Relaxed structures: Pm-3m HoMg(110) on Pnnm RuAs2(010)

4 cells of HoMg(110) on 5 of RuAs2(010), with [1-10] along [100]; the film is strained by +2.0% and −0.6% in the plane and +0.3% along its normal. The learned potential PET-MAD placed the film on the substrate, for up to three pairs of terminations. DFT then relaxed up to 6 Å on each side of the interface, with the rest of the substrate held and the rest of the film rigid, and the same atoms of each slab alone.

The strained slab of Pm-3m HoMg(110) alone (20 Ho and 20 Mg atoms), relaxed in r2SCAN+rVV10:
40
Lattice="0 5.4274 0 -14.9583 0 0 0 0 24" pbc="T T F"
Mg -13.835 1.313 6.538
Mg -10.095 1.313 6.538
Mg -6.355 1.313 6.538
Mg -2.616 1.313 6.538
Ho -11.965 4.027 6.873
Ho -8.225 4.027 6.873
Ho -4.486 4.027 6.873
Ho -0.746 4.027 6.873
Ho -11.965 1.315 9.238
Ho -8.226 1.315 9.238
Ho -4.486 1.315 9.238
Ho -0.746 1.315 9.238
Mg -13.835 4.029 9.423
Mg -10.095 4.029 9.423
Mg -6.355 4.029 9.423
Mg -2.616 4.029 9.423
Mg -13.834 1.316 12.003
Mg -10.095 1.316 12.003
Mg -6.355 1.316 12.003
Mg -2.616 1.316 12.003
Ho -11.965 4.03 12.003
Ho -8.225 4.03 12.003
Ho -4.485 4.03 12.003
Ho -0.746 4.03 12.003
Mg -13.834 4.032 14.645
Mg -10.095 4.032 14.645
Mg -6.355 4.032 14.645
Mg -2.616 4.032 14.645
Ho -11.969 1.316 14.742
Ho -8.23 1.316 14.742
Ho -4.49 1.316 14.742
Ho -0.751 1.316 14.742
Ho -11.965 4.02 17.259
Ho -8.226 4.02 17.259
Ho -4.486 4.02 17.259
Ho -0.747 4.02 17.259
Mg -13.836 1.308 17.439
Mg -10.096 1.308 17.439
Mg -6.357 1.308 17.439
Mg -2.617 1.308 17.439
